Relaxed structures from a DFT study of the (-101) twin boundary in monoclinic HfO2

They can include metastable forms and reference structures, such as a clean host or a free molecule. Learned potentials proposed many of the starting structures, and made any amorphous part.

One form of the boundary (32 Hf and 64 O atoms), relaxed in r2SCAN:
96
Lattice="5.1817 0 0 0 6.7285 0 -0.0167 0 31.8787" pbc="T T T"
O 1.26 0.238 0.112
Hf 0.214 4.979 0.268
O 0.897 3.053 0.863
O 3.49 1.925 1.131
Hf 2.798 6.718 1.719
O 3.853 4.739 1.873
O 1.329 5.21 2.109
Hf 2.382 3.23 2.264
O 1.672 1.309 2.823
O 4.24 0.163 3.152
Hf 4.966 4.971 3.718
O 3.907 2.986 3.864
O 1.259 3.447 4.127
Hf 0.216 1.461 4.239
O 0.935 6.284 4.785
O 3.489 5.098 5.13
Hf 2.745 3.232 5.717
O 3.858 1.397 5.876
O 1.321 1.658 6.08
Hf 2.409 6.45 6.29
O 1.552 4.605 6.734
O 4.142 6.154 7.42
O 3.838 3.325 7.648
Hf 4.975 1.377 7.688
Hf 0.198 4.742 8.252
O 1.335 6.689 8.291
O 1.032 2.789 8.519
O 3.622 1.241 9.206
Hf 2.765 3.086 9.649
O 3.852 5.023 9.86
O 1.316 4.762 10.064
Hf 2.428 6.596 10.223
O 1.685 1.734 10.809
O 4.238 2.919 11.155
Hf 4.957 4.826 11.7
O 3.915 0.083 11.812
O 1.267 6.35 12.075
Hf 0.207 1.607 12.221
O 0.933 3.528 12.787
O 3.502 4.673 13.117
Hf 2.792 6.594 13.676
O 3.845 1.845 13.831
O 1.32 1.375 14.067
Hf 2.375 3.354 14.221
O 1.684 5.289 14.808
O 4.277 6.417 15.076
Hf 4.959 1.615 15.672
O 3.913 3.602 15.828
O 1.252 3.126 16.051
Hf 0.206 5.113 16.207
O 0.888 0.311 16.802
O 3.481 1.439 17.07
Hf 2.79 3.375 17.658
O 3.845 5.354 17.812
O 1.32 4.883 18.048
Hf 2.373 0.134 18.203
O 1.664 2.055 18.762
O 4.232 3.201 19.092
Hf 4.958 5.121 19.657
O 3.898 0.378 19.804
O 1.251 6.645 20.066
Hf 0.208 1.903 20.179
O 0.927 3.809 20.724
O 3.48 4.994 21.069
Hf 2.737 0.133 21.656
O 3.849 1.967 21.815
O 1.313 1.706 22.019
Hf 2.4 3.642 22.23
O 1.543 5.488 22.673
O 4.133 3.939 23.359
O 3.83 0.039 23.587
Hf 4.967 1.987 23.627
O 1.327 3.404 24.231
Hf 0.19 5.351 24.191
O 1.023 0.575 24.459
O 3.613 2.123 25.145
Hf 2.756 0.278 25.589
O 3.844 5.07 25.799
O 1.307 5.331 26.003
Hf 2.42 3.497 26.162
O 1.676 1.63 26.749
O 4.23 0.445 27.094
Hf 4.949 5.267 27.64
O 3.906 3.281 27.752
O 1.258 3.742 28.015
Hf 0.199 1.757 28.161
O 0.925 6.565 28.726
O 3.493 5.42 29.056
Hf 2.783 3.499 29.615
O 3.837 1.519 29.77
O 1.312 1.99 30.006
Hf 2.367 0.011 30.16
O 1.675 4.804 30.748
O 4.268 3.675 31.016
Hf 4.951 1.749 31.611
O 3.905 6.491 31.767

The boundary's supercell (64 Hf and 128 O atoms), relaxed in r2SCAN:
192
Lattice="5.1817 6.7285 0 -5.1817 6.7285 0 -0.0167 0 31.8787" pbc="T T T"
O -3.922 6.966 0.111
O 1.26 6.966 0.111
Hf 0.215 4.98 0.268
Hf 0.214 11.708 0.267
O 0.897 3.053 0.863
O 0.896 9.781 0.863
O -1.692 8.654 1.131
O 3.49 8.654 1.13
Hf -2.383 6.718 1.719
Hf 2.799 6.718 1.719
O -1.328 4.739 1.873
O -1.328 11.468 1.873
O -3.853 5.209 2.108
O 1.329 5.21 2.108
Hf 2.382 3.23 2.264
Hf 2.382 9.959 2.264
O -3.51 8.037 2.822
O 1.673 8.037 2.823
O -0.941 6.892 3.152
O 4.242 6.892 3.152
Hf -0.215 4.971 3.718
Hf -0.215 11.7 3.718
O -1.275 2.986 3.864
O -1.275 9.715 3.864
O 1.259 3.447 4.127
O 1.259 10.175 4.127
Hf 0.217 1.462 4.239
Hf 0.216 8.19 4.239
O -4.245 6.284 4.784
O 0.936 6.284 4.784
O -1.692 5.099 5.13
O 3.489 5.099 5.129
Hf -2.436 3.232 5.717
Hf -2.436 9.96 5.717
O -1.323 8.126 5.875
O 3.858 8.126 5.875
O -3.86 8.387 6.08
O 1.322 8.387 6.08
Hf -2.773 6.45 6.29
Hf 2.409 6.451 6.29
O 1.551 4.605 6.732
O 1.551 11.334 6.733
O -1.04 6.154 7.42
O 4.142 6.154 7.42
O -1.344 3.325 7.648
O -1.344 10.054 7.648
Hf -0.206 1.377 7.688
Hf -0.206 8.105 7.688
Hf 0.199 4.741 8.251
O -3.847 6.689 8.291
O 1.335 6.689 8.29
Hf 0.199 11.47 8.251
O 1.031 2.79 8.519
O 1.031 9.518 8.519
O -1.561 7.97 9.205
O 3.622 7.97 9.205
Hf -2.417 9.815 9.649
Hf 2.765 9.815 9.649
O -1.33 5.022 9.859
O 3.851 5.023 9.859
O 1.315 4.762 10.063
O 1.315 11.49 10.063
Hf -2.754 6.596 10.222
Hf 2.428 6.596 10.222
O -3.498 8.462 10.808
O 1.684 8.462 10.808
O -0.944 2.919 11.154
O -0.943 9.648 11.154
Hf -0.224 4.826 11.699
Hf -0.224 11.554 11.7
O -1.267 6.811 11.811
O 3.914 6.811 11.812
O -3.915 6.35 12.074
O 1.267 6.35 12.074
Hf 0.207 1.607 12.221
Hf 0.207 8.335 12.221
O 0.933 3.528 12.787
O 0.933 10.256 12.787
O -1.681 4.673 13.115
O 3.501 4.673 13.116
Hf -2.39 6.594 13.675
Hf 2.792 6.594 13.676
O -1.337 1.845 13.831
O -1.337 8.574 13.831
O -3.862 8.103 14.066
O 1.32 8.103 14.066
Hf 2.375 3.354 14.22
Hf 2.375 10.082 14.22
O -3.498 5.289 14.809
O 1.684 5.289 14.809
O -0.904 6.417 15.076
O 4.277 6.417 15.076
Hf -0.223 1.615 15.672
Hf -0.223 8.344 15.672
O -1.268 3.602 15.828
O -1.268 10.331 15.828
O 1.251 3.126 16.051
O 1.252 9.855 16.051
Hf 0.206 5.113 16.207
Hf 0.206 11.842 16.207
O -4.294 7.04 16.803
O 0.888 7.04 16.803
O -1.701 8.168 17.07
O 3.481 8.168 17.07
Hf -2.392 3.375 17.659
Hf -2.391 10.103 17.659
O -1.337 5.354 17.812
O 3.845 5.354 17.812
O 1.321 4.883 18.048
O 1.321 11.612 18.048
Hf -2.808 6.863 18.203
Hf 2.373 6.863 18.203
O -3.517 8.784 18.763
O 1.664 8.784 18.763
O -0.95 3.201 19.092
O -0.95 9.929 19.092
Hf -0.224 5.122 19.658
Hf -0.224 11.85 19.658
O -1.283 7.107 19.804
O 3.898 7.107 19.804
O -3.931 6.646 20.067
O 1.251 6.645 20.067
Hf 0.208 1.903 20.179
Hf 0.208 8.631 20.179
O 0.927 3.809 20.725
O 0.927 10.538 20.724
O -1.7 4.995 21.07
O 3.481 4.995 21.071
Hf -2.445 6.861 21.657
Hf 2.737 6.861 21.657
O -1.331 1.967 21.815
O -1.331 8.695 21.816
O -3.868 8.434 22.02
O 1.314 8.435 22.02
Hf -2.781 3.642 22.229
Hf 2.4 3.642 22.23
O -3.638 5.487 22.674
O 1.544 5.487 22.674
O -1.048 3.939 23.36
O -1.048 10.667 23.36
Hf -0.215 1.987 23.628
O -1.352 6.768 23.588
O 3.83 6.768 23.588
Hf -0.215 8.716 23.628
O 1.327 3.403 24.231
Hf 0.19 5.352 24.191
O 1.327 10.132 24.231
Hf 0.19 12.08 24.191
O -4.159 7.303 24.459
O 1.023 7.303 24.459
O -1.568 2.123 25.146
O -1.568 8.852 25.147
Hf -2.426 7.006 25.589
Hf 2.756 7.006 25.588
O -1.338 5.07 25.799
O 3.843 5.07 25.799
O -3.875 5.331 26.004
O 1.307 5.331 26.004
Hf 2.419 3.497 26.162
Hf 2.42 10.225 26.162
O -3.506 8.358 26.749
O 1.676 8.358 26.749
O -0.953 7.173 27.095
O 4.228 7.173 27.095
Hf -0.233 5.267 27.64
Hf -0.233 11.995 27.64
O -1.276 3.281 27.752
O -1.276 10.01 27.752
O 1.258 3.742 28.015
O 1.258 10.471 28.014
Hf 0.198 1.757 28.161
Hf 0.198 8.486 28.161
O -4.258 6.565 28.727
O 0.924 6.565 28.727
O -1.689 5.42 29.056
O 3.493 5.42 29.056
Hf -2.398 3.498 29.615
Hf -2.398 10.227 29.615
O -1.346 8.247 29.77
O 3.836 8.248 29.771
O 1.311 1.989 30.006
O 1.311 8.718 30.006
Hf -2.816 6.739 30.16
Hf 2.366 6.739 30.16
O -3.506 4.803 30.748
O 1.675 4.803 30.748
O -0.913 3.676 31.016
O -0.914 10.404 31.016
Hf -0.231 1.749 31.611
Hf -0.231 8.477 31.611
O -1.277 6.491 31.767
O 3.905 6.491 31.767

The cleaved cell (32 Hf and 64 O atoms), relaxed in r2SCAN:
96
Lattice="5.1817 0 0 0 6.7285 0 0 0 44.8787" pbc="T T F"
O 4.957 6.298 6.549
Hf 4.985 1.343 7.516
O 3.941 3.32 7.455
O 1.193 2.942 7.684
Hf 0.057 4.811 7.878
O 3.304 1.102 8.545
O 0.682 0.157 8.803
Hf 2.716 3.1 9.139
O 3.8 5.088 9.35
O 1.322 4.643 9.637
Hf 2.361 6.596 9.89
O 1.819 1.836 10.524
O 4.371 2.898 10.506
Hf 4.951 4.821 11.235
O 3.914 0.088 11.385
Hf 0.199 1.623 11.748
O 1.226 6.341 11.679
O 0.796 3.557 12.438
O 3.4 4.641 12.546
Hf 2.787 6.598 13.23
O 3.838 1.85 13.357
O 1.33 1.381 13.613
Hf 2.362 3.348 13.753
O 1.739 5.289 14.4
O 4.319 6.396 14.562
Hf 4.962 1.613 15.193
O 3.908 3.597 15.343
O 1.239 3.12 15.595
Hf 0.207 5.104 15.741
O 0.86 0.309 16.353
O 3.459 1.424 16.566
Hf 2.788 3.367 17.179
O 3.845 5.345 17.331
O 1.325 4.876 17.581
Hf 2.372 0.127 17.726
O 1.68 2.049 18.3
O 4.245 3.188 18.597
Hf 4.958 5.112 19.179
O 3.897 0.368 19.322
O 1.247 6.637 19.592
Hf 0.208 1.893 19.7
O 0.917 3.801 20.254
O 3.473 4.982 20.583
Hf 2.736 0.123 21.176
O 3.849 1.958 21.332
O 1.314 1.696 21.543
Hf 2.399 3.634 21.751
O 1.546 5.48 22.198
O 4.133 3.931 22.877
O 3.832 0.031 23.104
Hf 4.966 1.978 23.146
Hf 0.205 5.343 23.712
O 1.339 3.395 23.754
O 1.038 0.568 23.983
O 3.623 2.115 24.659
Hf 2.772 0.269 25.108
O 3.856 5.061 25.315
O 1.321 5.322 25.527
Hf 2.436 3.487 25.682
O 1.7 1.616 26.279
O 4.257 0.437 26.603
Hf 4.963 5.258 27.158
O 3.926 3.273 27.263
O 1.274 3.732 27.537
Hf 0.212 1.747 27.682
O 0.922 6.551 28.269
O 3.487 5.415 28.555
Hf 2.799 3.49 29.127
O 3.843 1.513 29.274
O 1.324 1.982 29.534
Hf 2.386 0.005 29.684
O 1.722 4.784 30.297
O 4.326 3.673 30.485
Hf 4.962 1.739 31.121
O 3.931 6.499 31.263
O 1.259 0.235 31.514
Hf 0.203 4.984 31.643
O 0.822 3.03 32.325
O 3.399 1.943 32.442
Hf 2.799 0.011 33.128
O 3.824 4.729 33.198
O 1.331 5.205 33.49
Hf 2.369 3.208 33.642
O 4.415 0.222 34.357
O 1.785 1.286 34.368
Hf 4.96 4.984 34.986
O 3.922 3.03 35.239
O 1.219 3.476 35.527
Hf 0.134 1.488 35.739
O 3.285 5.27 36.08
O 0.725 6.219 36.33
Hf 2.657 3.2 37
O 3.793 1.33 37.194
O 1.358 1.708 37.422
Hf 2.403 6.459 37.363
O 2.37 4.686 38.33
